Relaxed point defects in KHgSbS3 (P21/c)

Each is one defect in a periodic cell, named by the atoms that it adds and removes. Nearby atoms may have rearranged, and its site needn't be the most stable one. Unless it was free, the lattice is the bulk crystal's, which may come from another functional.

One S vacancy (Hg12K12S35Sb12, charge +2), loosely relaxed in r2SCAN+rVV10:
71
Lattice="0 -11.0048 0 -9.7239 0 8.259 -11.8984 0 -8.1216" pbc="T T T"
S -13.388 -2.429 -6.364
Sb -12.786 -0.032 -6.196
Sb -12.094 -5.483 -5.885
S -11.524 -7.915 -5.766
S -14.785 -10.382 -4.955
K -9.187 -2.471 -5.029
S -7.696 -10.383 -4.938
S -7.883 -6.15 -4.432
Hg -6.518 -8.256 -4.31
S -15.036 -6.193 -4.292
Hg -13.652 -8.281 -4.084
Hg -12.563 -2.755 -3.803
S -11.188 -4.862 -3.696
K -9.868 -8.564 -3.138
S -11.297 -0.659 -3.127
K -17.108 -8.513 -2.916
Sb -7.008 -5.526 -2.25
S -14.749 -3.08 -2.284
S -7.617 -3.115 -2.273
Sb -14.168 -5.51 -2.094
Sb -13.289 -0.009 -1.808
Sb -6.211 -0.036 -1.769
S -5.608 -8.626 -1.667
S -12.709 -8.587 -1.635
S -9 -6.344 -0.904
S -1.862 -6.157 -0.853
K -10.475 -3.226 -0.872
K -3.301 -3.066 -0.92
S -16.135 -6.178 -0.758
K -17.588 -3.263 -0.8
S -1.692 -10.441 -0.37
S -16.247 -10.359 -0.233
Hg -14.862 -8.259 -0.057
Hg -0.585 -8.168 -0.037
S -19.58 -0.719 0.026
Hg -7.298 -7.887 0.072
Hg -6.697 -2.815 0.204
Hg -13.887 -2.723 0.195
Hg -21.002 -2.78 0.307
S -12.426 -0.671 0.383
S -5.305 -0.7 0.411
S -5.483 -4.934 0.915
K -18.386 -8.094 1.008
S -19.845 -4.897 0.989
S -12.665 -4.802 0.992
K -3.894 -8.076 1.097
K -11.201 -7.688 1.071
S -16.012 -2.402 1.829
S -8.804 -2.415 1.846
Sb -15.423 -10.99 1.989
Sb -8.213 -0.032 2.177
Sb -14.661 -5.456 2.277
Sb -7.419 -5.446 2.352
S -14.07 -7.884 2.461
S -6.862 -7.902 2.541
S -10.356 -10.277 3.118
K -4.455 -2.499 3.107
K -11.773 -2.448 3.18
S -10.441 -6.061 3.859
Hg -9.184 -8.209 3.993
Hg -15.202 -2.731 4.329
S -7.03 -0.439 4.368
S -13.837 -4.829 4.52
S -6.469 -4.795 4.511
Hg -8.036 -2.86 4.473
S -14.019 -0.635 5.132
K -12.495 -8.432 5.166
S -10.15 -3.072 5.928
Sb -9.593 -5.517 6.105
Sb -9.026 -10.952 6.295
S -8.262 -8.602 6.43

One S vacancy (Hg12K12S35Sb12, charge -2), relaxed in r2SCAN+rVV10:
71
Lattice="0 -11.0048 0 -9.7239 0 8.259 -11.8984 0 -8.1216" pbc="T T T"
Sb -13.053 -0.106 -6.201
S -11.59 -7.881 -5.777
Sb -12.185 -5.42 -5.798
S -7.607 -10.299 -5.021
S -14.965 -10.327 -4.85
K -9.267 -2.345 -4.944
S -15.119 -6.215 -4.287
S -7.656 -6.1 -4.328
Hg -6.347 -8.258 -4.161
Hg -13.647 -8.272 -4.07
Hg -12.56 -2.375 -3.762
S -11.303 -4.924 -3.625
K -9.988 -7.734 -3.116
K -17.11 -8.583 -2.959
S -10.387 -10.928 -2.741
S -7.531 -3.137 -2.256
S -15.095 -3.121 -2.183
Sb -14.318 -5.455 -2.09
Sb -12.762 -11.003 -1.994
Sb -6.942 -5.621 -1.973
Sb -6.081 -10.901 -1.841
S -5.438 -8.56 -1.759
S -12.672 -8.416 -1.603
K -3.379 -3.165 -1.1
S -1.829 -6.12 -0.875
K -10.425 -3.385 -0.929
K -17.861 -3.149 -0.813
S -16.231 -6.295 -0.726
S -8.847 -6.222 -0.664
Hg -9.239 -10.649 -0.568
S -16.153 -10.461 -0.303
S -1.927 -10.296 -0.278
Hg -14.805 -8.33 -0.125
Hg -0.584 -8.194 -0.067
Hg -13.976 -2.709 0.046
Hg -6.672 -2.749 0.196
Hg -21.26 -2.739 0.305
S -12.26 -0.822 0.269
S -19.751 -0.686 0.387
S -5.296 -0.613 0.366
S -12.646 -4.752 0.937
K -4.021 -7.967 1.04
S -5.408 -4.82 0.979
K -18.322 -7.974 1.147
K -11.059 -7.656 1.109
S -19.924 -4.76 1.106
S -1.83 -2.437 1.507
S -8.789 -2.284 1.745
S -16.031 -2.418 1.832
Sb -8.131 -10.846 1.924
Sb -15.38 -0.013 1.946
Sb -7.429 -5.571 2.211
Sb -14.599 -5.491 2.257
S -13.975 -7.905 2.398
S -6.837 -7.941 2.478
S -10.206 -10.212 3.11
K -11.743 -2.399 3.131
K -4.531 -2.446 3.168
S -10.398 -6.171 3.91
Hg -8.868 -8.195 4.06
Hg -7.962 -2.728 4.22
Hg -15.246 -2.803 4.34
S -13.691 -4.796 4.424
S -6.606 -4.807 4.455
S -6.737 -0.61 4.991
K -12.327 -8.594 5.131
S -13.926 -0.72 5.067
S -10.109 -3.051 5.855
Sb -9.549 -5.47 6.097
Sb -8.707 -10.992 6.329
S -8.137 -8.574 6.575

One Hg vacancy (Hg11K12S36Sb12, charge -2), loosely relaxed in r2SCAN+rVV10:
71
Lattice="0 -11.0048 0 -9.7239 0 8.259 -11.8984 0 -8.1216" pbc="T T T"
S -13.522 -2.428 -6.382
Sb -12.957 0 -6.215
Sb -12.106 -5.5 -5.912
S -11.546 -7.929 -5.733
S -7.741 -10.328 -4.962
K -9.18 -2.471 -5.009
S -14.951 -10.356 -4.895
S -15.067 -6.154 -4.328
S -7.889 -6.21 -4.331
Hg -13.706 -8.265 -4.175
Hg -6.41 -8.249 -4.15
Hg -12.617 -2.739 -3.876
S -11.248 -4.841 -3.709
S -11.406 -0.626 -3.202
K -17.13 -8.498 -2.984
K -9.815 -8.391 -2.851
S -14.766 -3.084 -2.292
S -7.548 -3.134 -2.306
Sb -14.198 -5.511 -2.118
Sb -7.189 -5.647 -1.974
Sb -6.212 -10.942 -1.856
S -5.543 -8.592 -1.768
Sb -13.371 -0.011 -1.828
S -12.814 -8.588 -1.681
K -3.282 -3.04 -0.98
K -17.677 -3.045 -0.893
K -10.381 -2.869 -0.894
S -16.185 -6.159 -0.797
S -1.785 -6.14 -0.832
S -9.203 -5.987 -0.763
S -9.078 -10.45 -0.43
S -1.919 -10.358 -0.299
S -16.317 -10.33 -0.233
Hg -0.571 -8.237 -0.131
Hg -14.926 -8.238 -0.017
Hg -21.106 -2.788 0.235
Hg -6.692 -2.778 0.182
Hg -13.887 -2.754 0.254
S -5.279 -0.67 0.314
S -12.501 -0.643 0.371
S -19.747 -0.676 0.467
K -10.945 -8.084 0.948
S -12.637 -4.844 0.912
K -4.126 -8.056 0.96
S -5.439 -4.863 0.956
S -19.842 -4.849 1.028
K -18.367 -7.98 1.144
Sb -8.209 -10.852 1.736
S -16.019 -2.436 1.822
S -8.779 -2.354 1.791
Sb -15.487 -0.001 2.004
Sb -7.441 -5.581 2.233
Sb -14.585 -5.492 2.307
S -13.991 -7.922 2.407
S -6.851 -7.943 2.494
K -4.539 -2.489 3.118
S -10.204 -10.328 3.214
K -11.701 -2.419 3.175
S -10.407 -6.2 3.881
Hg -8.923 -8.275 3.991
Hg -7.898 -2.68 4.182
S -13.676 -4.847 4.472
S -6.619 -4.814 4.483
Hg -15.158 -2.795 4.462
S -13.916 -0.684 5.009
K -12.385 -8.605 5.13
S -6.637 -0.649 5.093
S -10.08 -3.087 5.899
Sb -9.523 -5.518 6.05
Sb -8.647 -0.007 6.352
S -8.123 -8.586 6.574

One interstitial S atom (Hg12K12S37Sb12, charge -2), relaxed in r2SCAN+rVV10:
73
Lattice="0 -11.0048 0 -9.7239 0 8.259 -11.8984 0 -8.1216" pbc="T T T"
S -13.486 -2.397 -6.411
Sb -12.948 -10.979 -6.254
Sb -12.192 -5.468 -6.11
S -11.616 -7.889 -5.85
K -9.201 -2.418 -5.024
S -14.943 -10.333 -4.937
S -7.681 -10.341 -4.84
S -7.952 -6.389 -4.342
S -15.034 -6.12 -4.301
Hg -13.695 -8.252 -4.192
S -11.285 -4.821 -3.958
Hg -6.338 -8.243 -3.939
Hg -12.631 -2.73 -3.864
Hg -5.581 -2.987 -3.648
K -10.011 -8.682 -3.184
S -11.478 -0.606 -3.158
K -17.034 -8.49 -2.928
S -14.73 -3.078 -2.253
S -7.683 -2.791 -2.304
Sb -14.143 -5.501 -2.087
Sb -7.742 -5.724 -1.924
Sb -5.922 -0.008 -1.89
Sb -13.48 -10.999 -1.81
S -5.059 -8.692 -1.828
S -12.857 -8.597 -1.686
S -10.155 -5.627 -1.379
S -1.752 -6.17 -0.978
K -3.173 -3.046 -0.992
S -16.136 -6.142 -0.782
K -17.609 -2.914 -0.814
K -10.325 -2.438 -0.751
Hg -7.872 -8.172 -0.626
S -1.907 -10.374 -0.343
S -9.039 -10.466 -0.199
Hg -0.539 -8.273 -0.249
S -16.304 -10.361 -0.121
Hg -14.964 -8.239 0.041
Hg -6.627 -2.888 0.013
Hg -13.9 -2.751 0.322
Hg -21.034 -2.704 0.268
S -5.157 -0.768 0.32
S -12.602 -0.572 0.408
S -9.31 -5.404 0.548
S -19.684 -0.594 0.465
S -19.863 -4.86 0.904
K -11.079 -8.094 0.988
K -3.921 -7.92 0.976
S -12.745 -4.876 0.981
S -5.238 -4.803 0.987
K -18.341 -8.094 1.192
S -16.016 -2.442 1.91
S -8.59 -2.333 1.927
Sb -8.018 -10.921 1.951
Sb -15.447 -0.023 2.127
S -14.01 -7.935 2.436
Sb -14.678 -5.536 2.356
Sb -7.148 -5.483 2.388
S -6.661 -7.896 2.495
K -4.478 -2.454 3.123
K -11.619 -2.756 3.188
S -10.019 -10.323 3.329
S -10.272 -6.087 3.841
Hg -8.824 -8.158 3.87
Hg -7.764 -2.724 4.342
S -13.767 -4.961 4.551
S -6.332 -4.769 4.651
K -12.137 -8.562 4.97
S -13.792 -0.888 4.977
S -6.551 -0.582 5.101
S -9.979 -3.061 5.908
Sb -9.433 -5.499 6.055
Sb -8.585 -10.96 6.326
S -8.074 -8.529 6.527

One interstitial K atom (Hg12K13S36Sb12, charge +1), relaxed in r2SCAN+rVV10:
73
Lattice="0 -11.0048 0 -9.7239 0 8.259 -11.8984 0 -8.1216" pbc="T T T"
S -13.497 -2.421 -6.396
Sb -12.943 -10.999 -6.24
Sb -12.087 -5.467 -5.892
S -11.541 -7.908 -5.748
K -9.179 -2.541 -5.05
S -14.944 -10.368 -4.925
S -7.782 -10.411 -4.903
S -15.134 -6.149 -4.416
Hg -13.737 -8.228 -4.278
S -7.883 -6.161 -4.348
Hg -6.585 -8.325 -4.16
Hg -12.657 -2.753 -3.843
S -11.205 -4.787 -3.688
S -11.543 -0.502 -3.305
K -17.048 -8.579 -2.99
K -9.984 -8.506 -3.022
S -14.793 -3.075 -2.303
S -7.451 -3.1 -2.314
Sb -14.284 -5.529 -2.173
Sb -6.936 -5.531 -2.188
Sb -13.52 -10.97 -1.918
Sb -6.186 -0.014 -1.823
S -12.948 -8.565 -1.709
S -5.639 -8.596 -1.687
K -10.183 -2.18 -1.098
K -3.185 -2.956 -0.988
S -16.304 -6.161 -0.876
S -8.95 -6.191 -0.918
S -1.737 -6.108 -0.759
K -17.624 -2.956 -0.82
S -1.892 -10.341 -0.346
S -16.366 -10.377 -0.191
S -9.017 -10.354 -0.192
Hg -0.501 -8.252 -0.125
Hg -15.077 -8.208 -0.063
Hg -7.729 -8.19 -0.042
Hg -6.533 -2.817 0.164
Hg -13.859 -2.748 0.224
Hg -21.081 -2.761 0.324
S -12.585 -0.62 0.307
S -5.274 -0.648 0.368
S -19.676 -0.675 0.465
S -13.061 -5.064 0.656
S -5.264 -4.875 0.933
K -3.916 -8.059 0.961
S -19.835 -4.864 0.998
K -11.442 -8.679 1.076
K -18.384 -8.01 1.139
K -10.283 -4.907 1.464
S -8.67 -2.395 1.825
S -16.005 -2.415 1.859
Sb -15.509 -10.988 2.017
Sb -8.105 -10.988 2.023
Sb -14.856 -5.51 2.284
Sb -7.138 -5.525 2.342
S -6.748 -7.977 2.435
S -14.217 -7.915 2.464
K -4.466 -2.463 3.146
K -11.742 -2.066 3.273
S -10.092 -10.385 3.356
S -10.456 -6.364 4.036
Hg -8.841 -8.269 4.071
S -13.68 -4.801 4.328
Hg -15.038 -2.704 4.321
Hg -7.85 -2.783 4.396
S -6.398 -4.851 4.54
S -6.657 -0.646 5.03
S -13.914 -0.589 5.104
K -12.468 -8.562 5.209
S -10.032 -3.106 5.871
Sb -9.497 -5.531 6.155
Sb -8.645 -0.023 6.388
S -8.055 -8.608 6.563

One interstitial Hg atom (Hg13K12S36Sb12, charge +2), loosely relaxed in r2SCAN+rVV10:
73
Lattice="0 -11.0048 0 -9.7239 0 8.259 -11.8984 0 -8.1216" pbc="T T T"
S -13.518 -2.384 -6.401
Sb -12.958 -10.956 -6.242
Sb -12.226 -5.486 -6.021
S -11.606 -7.891 -5.837
K -9.195 -2.481 -5.037
S -7.785 -10.385 -4.937
S -14.953 -10.331 -4.925
S -7.933 -6.18 -4.252
S -15.053 -6.1 -4.273
Hg -13.721 -8.234 -4.219
Hg -6.573 -8.332 -4.146
S -11.215 -4.822 -3.897
Hg -12.595 -2.735 -3.912
S -11.444 -0.59 -3.206
K -10 -8.562 -3.061
K -17.054 -8.531 -2.987
Sb -6.778 -5.444 -2.253
S -14.712 -3.073 -2.25
S -7.473 -3.07 -2.31
Sb -14.143 -5.495 -2.085
Sb -13.455 -0.005 -1.892
Sb -6.181 -10.996 -1.798
S -12.895 -8.585 -1.711
S -5.676 -8.556 -1.658
S -1.724 -6.162 -0.999
K -3.184 -2.876 -1.004
K -10.385 -2.751 -1.003
K -17.639 -2.904 -0.868
S -9.339 -6.172 -0.736
S -16.119 -6.05 -0.699
S -1.916 -10.374 -0.358
S -8.997 -10.408 -0.254
S -16.364 -10.34 -0.226
Hg -0.517 -8.294 -0.23
Hg -15.016 -8.232 -0.083
Hg -7.85 -8.133 -0.078
Hg -6.59 -2.792 0.17
Hg -13.927 -2.749 0.212
S -12.562 -0.643 0.331
Hg -21.089 -2.618 0.356
S -5.267 -0.653 0.375
S -19.652 -0.594 0.434
S -20.023 -4.918 0.724
S -5.161 -4.808 0.935
K -11.452 -8.819 1.023
K -3.902 -8.017 0.956
K -18.398 -7.993 1.109
S -12.744 -4.728 1.249
Hg -9.974 -5.733 1.551
S -8.729 -2.472 1.794
S -16.05 -2.403 1.847
Sb -15.513 -10.963 1.982
Sb -8.126 -0.032 1.964
Sb -14.813 -5.51 2.317
Sb -7.032 -5.455 2.345
S -6.77 -7.932 2.404
S -14.193 -7.897 2.477
K -4.432 -2.386 3.189
K -11.666 -2.228 3.2
S -10.098 -10.407 3.353
S -10.567 -6.242 3.856
Hg -8.923 -8.222 3.967
Hg -7.869 -2.733 4.317
Hg -15.079 -2.562 4.251
S -6.355 -4.792 4.565
S -14.18 -4.949 4.72
S -6.628 -0.629 5.002
K -12.468 -8.594 5.143
S -13.862 -0.579 5.111
S -9.996 -3.056 5.881
Sb -9.391 -5.439 6.184
Sb -8.619 -10.99 6.32
S -8.078 -8.546 6.461

One interstitial Sb atom (Hg12K12S36Sb13, charge +3), loosely relaxed in r2SCAN+rVV10:
73
Lattice="0 -11.0048 0 -9.7239 0 8.259 -11.8984 0 -8.1216" pbc="T T T"
S -13.47 -2.46 -6.315
Sb -12.857 -0.057 -6.135
Sb -12.066 -5.525 -5.924
S -11.491 -7.961 -5.784
K -9.203 -2.579 -5.026
S -7.643 -10.301 -4.937
S -14.747 -10.478 -4.584
S -7.746 -6.112 -4.472
Hg -6.361 -8.215 -4.312
S -15.083 -6.22 -4.319
Hg -13.584 -8.215 -4.222
Hg -12.5 -2.823 -3.887
S -11.19 -4.931 -3.688
K -9.818 -8.53 -3.141
S -11.34 -0.689 -3.141
K -17.147 -8.482 -2.944
S -14.806 -3.084 -2.407
S -7.522 -3.104 -2.356
Sb -6.89 -5.527 -2.263
Sb -14.182 -5.526 -2.155
Sb -13.408 -0.022 -2.023
Sb -6.231 -10.99 -1.893
S -12.712 -8.661 -1.656
S -5.673 -8.588 -1.679
S -8.949 -6.186 -1.05
K -17.786 -2.971 -0.968
K -10.411 -3.044 -0.971
K -3.241 -3.048 -0.898
S -1.785 -6.152 -0.723
S -16.12 -6.109 -0.741
S -9.071 -10.484 -0.225
S -16.217 -10.311 -0.24
S -1.997 -10.404 -0.132
Hg -0.624 -8.311 -0.092
Hg -14.837 -8.199 -0.054
Hg -7.754 -8.15 -0.081
Hg -14.511 -2.887 0.048
Hg -6.663 -2.91 0.079
Hg -21.07 -2.77 0.339
S -19.725 -0.638 0.34
S -12.389 -0.863 0.412
S -5.555 -0.615 0.454
S -5.428 -4.935 0.928
Sb -11.181 -9.888 0.975
K -18.363 -7.984 1.009
S -19.82 -4.863 1.001
S -12.778 -4.417 0.979
K -4.001 -8.055 1.059
K -10.958 -6.612 1.127
S -8.715 -2.461 1.816
S -16.126 -2.32 1.876
Sb -15.412 -10.938 1.985
Sb -7.905 -0.143 2.054
Sb -7.397 -5.527 2.268
Sb -14.639 -5.435 2.319
S -6.937 -8.013 2.399
S -13.903 -7.827 2.408
K -4.55 -2.537 3.084
S -10.235 -10.508 3.235
K -11.689 -2.526 3.281
Hg -9.058 -8.214 3.971
S -10.499 -6.186 4.04
Hg -15.083 -2.701 4.347
Hg -8.049 -2.907 4.375
S -6.549 -4.926 4.469
S -13.754 -4.823 4.522
S -6.884 -0.635 4.821
S -13.919 -0.629 5.19
K -12.468 -8.51 5.263
S -10.096 -3.144 5.975
Sb -9.524 -5.565 6.215
Sb -8.807 -0.034 6.324
S -8.243 -8.632 6.448

S in place of one Hg atom (Hg11K12S37Sb12, charge +2), loosely relaxed in r2SCAN+rVV10:
72
Lattice="0 -11.0048 0 -9.7239 0 8.259 -11.8984 0 -8.1216" pbc="T T T"
S -13.448 -2.417 -6.344
Sb -12.89 -11.001 -6.208
Sb -12.117 -5.477 -5.88
S -11.581 -7.909 -5.771
S -7.795 -10.441 -5.039
K -9.138 -2.601 -4.976
S -14.891 -10.374 -4.921
Hg -6.554 -8.388 -4.322
S -7.81 -6.187 -4.314
Hg -13.751 -8.259 -4.167
S -15.074 -6.132 -4.238
Hg -12.558 -2.732 -3.859
S -11.225 -4.868 -3.67
K -9.929 -8.598 -3.195
S -11.289 -0.646 -3.138
K -17.168 -8.392 -2.896
Sb -6.499 -5.545 -2.365
S -7.407 -3.233 -2.263
S -14.704 -3.069 -2.241
Sb -14.135 -5.495 -2.076
Sb -13.3 -11.003 -1.852
S -5.561 -8.654 -1.9
Sb -6.163 -0.037 -1.874
S -12.758 -8.571 -1.686
K -17.643 -3.121 -0.904
K -3.274 -2.975 -0.894
K -10.373 -2.934 -0.901
S -1.929 -6.137 -0.844
S -8.833 -6.642 -0.688
S -16.09 -6.109 -0.651
S -16.328 -10.377 -0.32
S -1.827 -10.406 -0.337
S -8.968 -9.86 -0.333
Hg -14.896 -8.315 -0.15
S -7.828 -8.261 -0.164
Hg -0.663 -8.17 -0.057
Hg -6.619 -2.768 0.236
Hg -13.791 -2.739 0.205
S -19.661 -0.675 0.214
Hg -21.037 -2.769 0.319
S -12.449 -0.611 0.375
S -5.324 -0.589 0.359
S -5.418 -4.908 0.917
K -4.112 -8.119 0.981
K -18.417 -8.036 1.024
S -19.864 -4.877 1.019
K -11.255 -7.899 1.123
S -12.668 -4.798 1.162
S -16.026 -2.458 1.764
S -8.698 -2.291 1.843
Sb -15.512 -0.009 1.897
Sb -14.776 -5.536 2.179
Sb -7.394 -5.494 2.263
Sb -8.004 -10.969 2.389
S -14.139 -7.926 2.394
S -6.898 -7.883 2.599
S -10.191 -10.282 3.239
K -4.459 -2.533 3.16
K -11.654 -2.298 3.16
S -10.5 -6.07 3.867
Hg -9.068 -8.114 4.041
Hg -15.107 -2.631 4.166
S -6.535 -4.827 4.468
Hg -8.059 -2.879 4.459
S -14.024 -4.949 4.596
S -6.932 -0.524 4.714
K -12.41 -8.541 5.118
S -13.883 -0.68 5.094
S -10.175 -3.047 5.936
Sb -9.669 -5.5 6.104
Sb -8.933 -10.953 6.335
S -8.267 -8.573 6.52

S in place of one Sb atom (Hg12K12S37Sb11, charge +1), relaxed in r2SCAN+rVV10:
72
Lattice="0 -11.0048 0 -9.7239 0 8.259 -11.8984 0 -8.1216" pbc="T T T"
S -13.495 -2.413 -6.352
Sb -12.926 -10.989 -6.205
Sb -12.144 -5.498 -5.91
S -11.574 -7.926 -5.756
S -7.58 -10.491 -5.097
K -9.247 -2.604 -5.011
S -14.929 -10.383 -4.873
S -7.863 -6.269 -4.359
S -15.076 -6.132 -4.313
Hg -13.756 -8.263 -4.207
Hg -6.393 -8.325 -4.212
Hg -12.661 -2.756 -3.853
S -11.287 -4.868 -3.686
S -11.384 -0.652 -3.153
K -17.159 -8.446 -3.079
K -9.997 -8.375 -2.999
S -7.51 -3.104 -2.367
Sb -6.967 -5.537 -2.168
S -14.786 -3.124 -2.218
Sb -14.208 -5.557 -2.088
Sb -6.152 0 -1.851
Sb -13.349 -0.014 -1.824
S -5.629 -8.58 -1.721
S -12.867 -8.585 -1.645
K -3.2 -2.957 -0.951
S -1.761 -6.135 -0.866
K -17.71 -3.185 -0.898
K -10.39 -2.958 -0.941
S -16.197 -6.278 -0.775
S -8.97 -6.098 -0.829
S -9.104 -10.354 -0.268
S -1.892 -10.356 -0.294
Hg -0.532 -8.238 -0.157
Hg -7.805 -8.216 -0.097
S -16.31 -10.506 -0.003
Hg -14.897 -8.32 0.018
Hg -6.652 -2.779 0.163
Hg -13.754 -2.705 0.193
Hg -21.1 -2.755 0.281
S -5.293 -0.656 0.332
S -12.513 -0.582 0.418
S -19.696 -0.677 0.464
S -12.7 -4.855 0.948
S -5.434 -4.87 0.883
K -3.976 -8.012 0.986
S -19.875 -4.856 1.029
K -11.165 -8.031 1.081
K -18.403 -7.825 1.114
S -8.774 -2.399 1.786
S -16.038 -2.179 1.826
S -15.807 -0.098 1.886
Sb -8.226 -10.976 1.95
Sb -7.425 -5.474 2.229
Sb -14.693 -5.446 2.264
S -14.09 -7.872 2.448
S -6.882 -7.907 2.377
K -4.507 -2.498 3.144
K -11.667 -2.467 3.172
S -10.205 -10.364 3.298
S -10.373 -6.162 3.856
Hg -8.993 -8.265 4.041
Hg -7.904 -2.714 4.285
S -6.545 -4.84 4.432
Hg -15.032 -2.651 4.396
S -13.804 -4.822 4.454
S -13.9 -0.543 5.012
S -6.641 -0.643 5.057
K -12.409 -8.513 5.181
S -10.044 -3.072 5.895
Sb -9.501 -5.505 6.056
Sb -8.642 -0.017 6.371
S -8.088 -8.588 6.535

K in place of one Hg atom (Hg11K13S36Sb12, charge -1), relaxed in r2SCAN+rVV10:
72
Lattice="0 -11.0048 0 -9.7239 0 8.259 -11.8984 0 -8.1216" pbc="T T T"
S -13.537 -2.41 -6.406
Sb -12.958 -10.993 -6.227
Sb -12.161 -5.476 -5.958
S -11.588 -7.906 -5.766
K -9.254 -2.417 -5.025
S -14.956 -10.351 -4.912
S -7.738 -10.309 -4.881
S -7.967 -6.22 -4.422
S -15.073 -6.136 -4.304
Hg -13.727 -8.255 -4.171
Hg -6.448 -8.199 -4.068
Hg -12.677 -2.748 -3.878
S -11.292 -4.832 -3.766
S -11.484 -0.627 -3.172
K -9.964 -8.552 -3.026
K -16.998 -8.671 -2.811
S -14.797 -3.094 -2.251
S -7.598 -3.02 -2.342
Sb -14.203 -5.518 -2.092
Sb -7.376 -5.491 -2.128
S -5.234 -8.698 -1.883
Sb -6.018 -0.031 -1.94
Sb -13.455 -0.012 -1.807
S -12.876 -8.598 -1.667
K -3.249 -3.13 -0.995
S -1.76 -6.167 -0.928
S -9.41 -5.923 -0.944
K -10.449 -2.805 -0.92
S -16.198 -6.164 -0.777
K -17.69 -2.984 -0.838
S -9.203 -10.51 -0.427
S -1.913 -10.346 -0.314
Hg -0.529 -8.243 -0.156
S -16.345 -10.356 -0.147
Hg -14.961 -8.242 0.02
K -7.454 -8.072 -0.007
Hg -21.121 -2.769 0.233
Hg -6.649 -2.817 0.154
Hg -13.941 -2.754 0.27
S -5.228 -0.722 0.293
S -12.577 -0.636 0.397
S -19.751 -0.662 0.463
S -5.402 -4.89 0.939
K -11.14 -8.005 0.967
K -3.891 -7.98 1.003
S -19.879 -4.851 0.992
S -12.678 -4.837 0.959
K -18.384 -7.973 1.137
Sb -8.296 -10.982 1.723
S -8.772 -2.439 1.778
S -16.067 -2.416 1.882
Sb -15.484 -10.989 2.074
Sb -14.628 -5.518 2.314
S -14.036 -7.934 2.44
Sb -7.296 -5.495 2.426
S -6.59 -7.82 2.818
K -4.533 -2.387 3.137
S -10.189 -10.324 3.211
K -11.692 -2.588 3.152
S -10.312 -6.203 3.826
Hg -8.842 -8.312 3.942
Hg -7.958 -2.608 4.24
Hg -15.172 -2.863 4.372
S -13.773 -4.945 4.528
S -6.491 -4.643 4.557
K -12.224 -8.638 5.036
S -13.798 -0.823 4.995
S -6.662 -0.586 5.068
S -10.071 -3.097 5.867
Sb -9.482 -5.53 6.026
Sb -8.663 -10.986 6.362
S -8.108 -8.57 6.56

K in place of one Sb atom (Hg12K13S36Sb11, charge -2), relaxed in r2SCAN+rVV10:
72
Lattice="0 -11.0048 0 -9.7239 0 8.259 -11.8984 0 -8.1216" pbc="T T T"
S -13.49 -2.414 -6.384
Sb -12.943 -10.994 -6.177
Sb -12.103 -5.466 -5.912
S -11.559 -7.903 -5.783
K -9.103 -2.312 -5.021
S -14.942 -10.351 -4.891
S -7.802 -10.364 -4.435
Hg -6.522 -8.298 -4.414
S -7.805 -6.098 -4.43
S -15.067 -6.167 -4.289
Hg -13.682 -8.269 -4.098
Hg -12.543 -2.722 -3.789
S -11.204 -4.864 -3.725
S -11.409 -0.609 -3.235
K -9.921 -8.468 -3.057
K -17.131 -8.364 -2.961
S -14.741 -3.095 -2.29
S -7.538 -3.104 -2.301
Sb -6.952 -5.537 -2.216
Sb -14.215 -5.526 -2.049
Sb -6.265 -10.988 -1.941
Sb -13.547 -10.992 -1.802
S -12.819 -8.605 -1.672
S -5.624 -8.589 -1.681
K -3.248 -2.94 -0.986
S -8.959 -6.142 -0.855
S -1.789 -6.123 -0.868
K -10.472 -2.968 -0.941
K -17.591 -2.881 -0.836
S -16.126 -10.317 -0.669
S -16.188 -6.063 -0.692
S -9.142 -10.35 -0.263
S -1.906 -10.349 -0.3
Hg -7.735 -8.248 -0.158
Hg -0.576 -8.226 -0.119
Hg -15.082 -8.264 0.103
Hg -6.604 -2.755 0.142
Hg -21.073 -2.743 0.329
Hg -13.985 -2.722 0.299
S -12.488 -0.697 0.331
S -19.708 -0.609 0.404
S -5.338 -0.643 0.395
S -12.654 -4.864 0.947
S -5.416 -4.875 0.925
K -3.994 -8.061 1.034
K -11.194 -7.915 1.009
S -19.853 -4.842 0.988
K -18.423 -8.625 1.125
S -8.821 -2.418 1.783
Sb -8.25 -10.996 1.923
S -16.003 -2.855 1.865
K -14.948 -10.961 2.16
Sb -7.42 -5.479 2.22
Sb -14.69 -5.45 2.278
S -6.899 -7.915 2.404
S -14.009 -7.979 2.47
K -4.497 -2.448 3.123
K -11.712 -2.605 3.177
S -10.268 -10.363 3.261
S -10.394 -6.121 3.861
Hg -9.064 -8.255 3.954
Hg -15.161 -2.688 4.277
Hg -7.935 -2.721 4.271
S -6.574 -4.837 4.442
S -13.783 -4.851 4.515
S -6.72 -0.627 4.996
S -13.903 -0.645 5.097
K -12.474 -8.469 5.193
S -10.057 -3.065 5.916
Sb -9.514 -5.498 6.072
Sb -8.711 -10.997 6.317
S -8.178 -8.565 6.475
